Relaxed structures: Li4CuNCl2

Films of Li4CuNCl2 were cut with (010) or (100) faces. Each has the bulk's composition, and bare surfaces. Indices refer to the conventional cell of the ordered crystal (Immm). The in-plane lattice was held at the bulk's, and all atoms relaxed.

Li4CuNCl2 (Immm), relaxed in r2SCAN (our DFT code):
{"group": "Immm", "cell": {"a": 3.618, "b": 5.924, "c": 11.622}, "sites": [["Cl", "4j", 0, 0.5, 0.1856], ["Cu", "2a", 0, 0, 0], ["Li", "8l", 0, 0.2757, 0.3729], ["N", "2b", 0, 0.5, 0.5]]}

Li4CuNCl2 (Immm), relaxed in PBEsol (our DFT code):
{"group": "Immm", "cell": {"a": 3.596, "b": 5.889, "c": 11.57}, "sites": [["Cl", "4j", 0, 0.5, 0.186], ["Cu", "2a", 0, 0, 0], ["Li", "8l", 0, 0.2747, 0.3724], ["N", "2b", 0, 0.5, 0.5]]}

Li4CuNCl2 (Immm), relaxed in LDA (SIESTA):
{"group": "Immm", "cell": {"a": 3.582, "b": 5.776, "c": 11.32}, "sites": [["Cl", "4j", 0, 0.5, 0.1848], ["Cu", "2a", 0, 0, 0], ["Li", "8l", 0, 0.2723, 0.3721], ["N", "2b", 0, 0.5, 0.5]]}

The (010) surface of Li4CuNCl2 (Immm), 14.7 Å film, relaxed in r2SCAN (our DFT code):
40
Lattice="11.622 0 0 0 3.6179 0 0 0 27.4318" pbc="T T F"
Li 4.224 0 6.774
Li 7.398 0 6.774
Cu 5.811 1.809 7.681
Cl 2.251 0 7.835
Cl 9.37 0 7.835
N 5.811 0 7.916
Li 4.272 0 9.262
Li 7.35 0 9.262
Li 1.441 1.809 9.258
Li 10.181 1.809 9.258
Cu 0 0 10.688
N 0 1.809 10.653
Cl 3.721 1.809 10.779
Cl 7.901 1.809 10.779
Li 1.462 1.809 12.011
Li 10.16 1.809 12.011
Li 4.328 0 12.415
Li 7.294 0 12.415
Cl 2.15 0 13.716
N 5.811 0 13.716
Cl 9.472 0 13.716
Cu 5.811 1.809 13.716
Li 4.328 0 15.017
Li 7.294 0 15.017
Li 1.462 1.809 15.42
Li 10.16 1.809 15.42
Cu 0 0 16.743
Cl 3.721 1.809 16.653
Cl 7.901 1.809 16.653
N 0 1.809 16.779
Li 4.272 0 18.17
Li 7.35 0 18.17
Li 1.441 1.809 18.173
Li 10.181 1.809 18.173
N 5.811 0 19.516
Cl 2.251 0 19.597
Cl 9.37 0 19.597
Cu 5.811 1.809 19.751
Li 4.224 0 20.658
Li 7.398 0 20.658

The (010) surface of Li4CuNCl2 (Immm), 14.7 Å film, relaxed in PBEsol (our DFT code):
40
Lattice="11.5704 0 0 0 3.5963 0 0 0 27.4318" pbc="T T F"
Li 4.2 0 6.799
Li 7.37 0 6.799
Cu 5.785 1.798 7.723
Cl 2.24 0 7.869
N 5.785 0 7.939
Cl 9.331 0 7.869
Li 4.25 0 9.281
Li 7.32 0 9.281
Li 1.447 1.798 9.286
Li 10.124 1.798 9.286
Cu 0 0 10.705
N 0 1.798 10.677
Cl 3.687 1.798 10.801
Cl 7.883 1.798 10.801
Li 1.463 1.798 12.033
Li 10.108 1.798 12.033
Li 4.303 0 12.414
Li 7.267 0 12.414
Cl 2.138 0 13.716
N 5.785 0 13.716
Cl 9.433 0 13.716
Cu 5.785 1.798 13.716
Li 4.303 0 15.018
Li 7.267 0 15.018
Li 1.463 1.798 15.399
Li 10.108 1.798 15.399
Cl 3.687 1.798 16.631
Cl 7.883 1.798 16.631
Cu 0 0 16.727
N 0 1.798 16.755
Li 1.447 1.798 18.146
Li 10.124 1.798 18.146
Li 4.25 0 18.151
Li 7.32 0 18.151
N 5.785 0 19.492
Cl 2.24 0 19.563
Cl 9.331 0 19.563
Cu 5.785 1.798 19.709
Li 4.2 0 20.633
Li 7.37 0 20.633

The (010) surface of Li4CuNCl2 (Immm), 14.7 Å film, relaxed in LDA (SIESTA):
40
Lattice="11.3205 0 0 0 3.5824 0 0 0 27.4318" pbc="T T F"
Li 4.096 0 6.892
Li 7.225 0 6.892
Cu 5.66 1.791 7.836
Cl 2.15 0 7.975
N 5.66 0 8.038
Cl 9.17 0 7.975
Li 4.157 0 9.367
Li 7.163 0 9.367
Li 1.421 1.791 9.373
Li 9.899 1.791 9.373
N 0 1.791 10.748
Cu 0 0 10.776
Cl 3.616 1.791 10.852
Cl 7.704 1.791 10.852
Li 1.434 1.791 12.088
Li 9.887 1.791 12.088
Li 4.207 0 12.424
Li 7.113 0 12.424
Cl 2.08 0 13.716
N 5.66 0 13.716
Cl 9.24 0 13.716
Cu 5.66 1.791 13.716
Li 4.207 0 15.007
Li 7.113 0 15.007
Li 1.434 1.791 15.344
Li 9.887 1.791 15.344
Cl 3.616 1.791 16.58
Cl 7.704 1.791 16.58
Cu 0 0 16.656
N 0 1.791 16.684
Li 4.157 0 18.064
Li 7.163 0 18.064
Li 1.421 1.791 18.059
Li 9.899 1.791 18.059
N 5.66 0 19.394
Cl 2.15 0 19.457
Cl 9.17 0 19.457
Cu 5.66 1.791 19.596
Li 4.096 0 20.54
Li 7.225 0 20.54

The (100) surface of Li4CuNCl2 (Immm), 9.0 Å film, relaxed in r2SCAN (our DFT code):
40
Lattice="11.622 0 0 0 5.9244 0 0 0 20.1927" pbc="T T F"
N 0 0 6.495
Cl 3.614 0 6.509
Cl 8.008 0 6.509
Cu 5.811 2.962 6.501
Li 1.481 1.206 6.579
Li 10.141 1.206 6.579
Li 1.481 4.718 6.579
Li 10.141 4.718 6.579
Li 4.3 1.589 8.227
Li 7.322 1.589 8.227
Cl 2.175 2.962 8.226
Cl 9.447 2.962 8.226
Li 4.3 4.335 8.227
Li 7.322 4.335 8.227
Cu 0 0 8.296
N 5.811 2.962 8.269
N 0 0 10.096
Cl 3.69 0 10.096
Cl 7.931 0 10.096
Li 1.479 1.317 10.096
Li 10.143 1.317 10.096
Cu 5.811 2.962 10.096
Li 1.479 4.607 10.096
Li 10.143 4.607 10.096
Cu 0 0 11.897
N 5.811 2.962 11.924
Li 4.3 1.589 11.965
Li 7.322 1.589 11.965
Cl 2.175 2.962 11.967
Cl 9.447 2.962 11.967
Li 4.3 4.335 11.965
Li 7.322 4.335 11.965
Li 1.481 1.206 13.614
Li 10.141 1.206 13.614
Li 1.481 4.718 13.614
Li 10.141 4.718 13.614
N 0 0 13.698
Cl 3.614 0 13.684
Cl 8.008 0 13.684
Cu 5.811 2.962 13.692

The (100) surface of Li4CuNCl2 (Immm), 9.0 Å film, relaxed in PBEsol (our DFT code):
40
Lattice="11.5704 0 0 0 5.8892 0 0 0 20.1927" pbc="T T F"
N 0 0 6.515
Cl 3.587 0 6.531
Cl 7.984 0 6.531
Cu 5.785 2.945 6.516
Li 1.485 1.205 6.602
Li 10.085 1.205 6.602
Li 1.485 4.684 6.602
Li 10.085 4.684 6.602
Li 4.281 1.575 8.236
Li 7.29 1.575 8.236
Cl 2.155 2.945 8.24
Cl 9.416 2.945 8.24
Li 4.281 4.314 8.236
Li 7.29 4.314 8.236
Cu 0 0 8.307
N 5.785 2.945 8.281
N 0 0 10.096
Cl 3.657 0 10.096
Cl 7.914 0 10.096
Li 1.485 1.316 10.096
Li 10.085 1.316 10.096
Cu 5.785 2.945 10.096
Li 1.485 4.573 10.096
Li 10.085 4.573 10.096
Cu 0 0 11.886
N 5.785 2.945 11.912
Li 4.281 1.575 11.956
Li 7.29 1.575 11.956
Cl 2.155 2.945 11.953
Cl 9.416 2.945 11.953
Li 4.281 4.314 11.956
Li 7.29 4.314 11.956
Li 1.485 1.205 13.59
Li 10.085 1.205 13.59
Li 1.485 4.684 13.59
Li 10.085 4.684 13.59
N 0 0 13.678
Cl 3.587 0 13.662
Cl 7.984 0 13.662
Cu 5.785 2.945 13.676

The (100) surface of Li4CuNCl2 (Immm), 9.0 Å film, relaxed in LDA (SIESTA):
40
Lattice="11.3205 0 0 0 5.7757 0 0 0 20.1927" pbc="T T F"
N 0 0 6.512
Cl 3.583 0 6.541
Cl 7.738 0 6.541
Cu 5.66 2.888 6.528
Li 1.465 1.211 6.617
Li 9.856 1.211 6.617
Li 1.465 4.565 6.617
Li 9.856 4.565 6.617
Cu 0 0 8.308
Li 4.199 1.535 8.26
Li 7.122 1.535 8.26
Cl 2.111 2.888 8.272
N 5.66 2.888 8.29
Cl 9.209 2.888 8.272
Li 4.199 4.24 8.26
Li 7.122 4.24 8.26
N 0 0 10.096
Cl 3.598 0 10.096
Cl 7.722 0 10.096
Li 1.453 1.304 10.096
Li 9.868 1.304 10.096
Cu 5.66 2.888 10.096
Li 1.453 4.472 10.096
Li 9.868 4.472 10.096
Cu 0 0 11.885
Li 4.199 1.535 11.933
Li 7.122 1.535 11.933
Cl 2.111 2.888 11.92
N 5.66 2.888 11.903
Cl 9.209 2.888 11.92
Li 4.199 4.24 11.933
Li 7.122 4.24 11.933
Li 1.465 1.211 13.576
Li 9.856 1.211 13.576
Li 1.465 4.565 13.576
Li 9.856 4.565 13.576
N 0 0 13.681
Cl 3.583 0 13.652
Cl 7.738 0 13.652
Cu 5.66 2.888 13.665
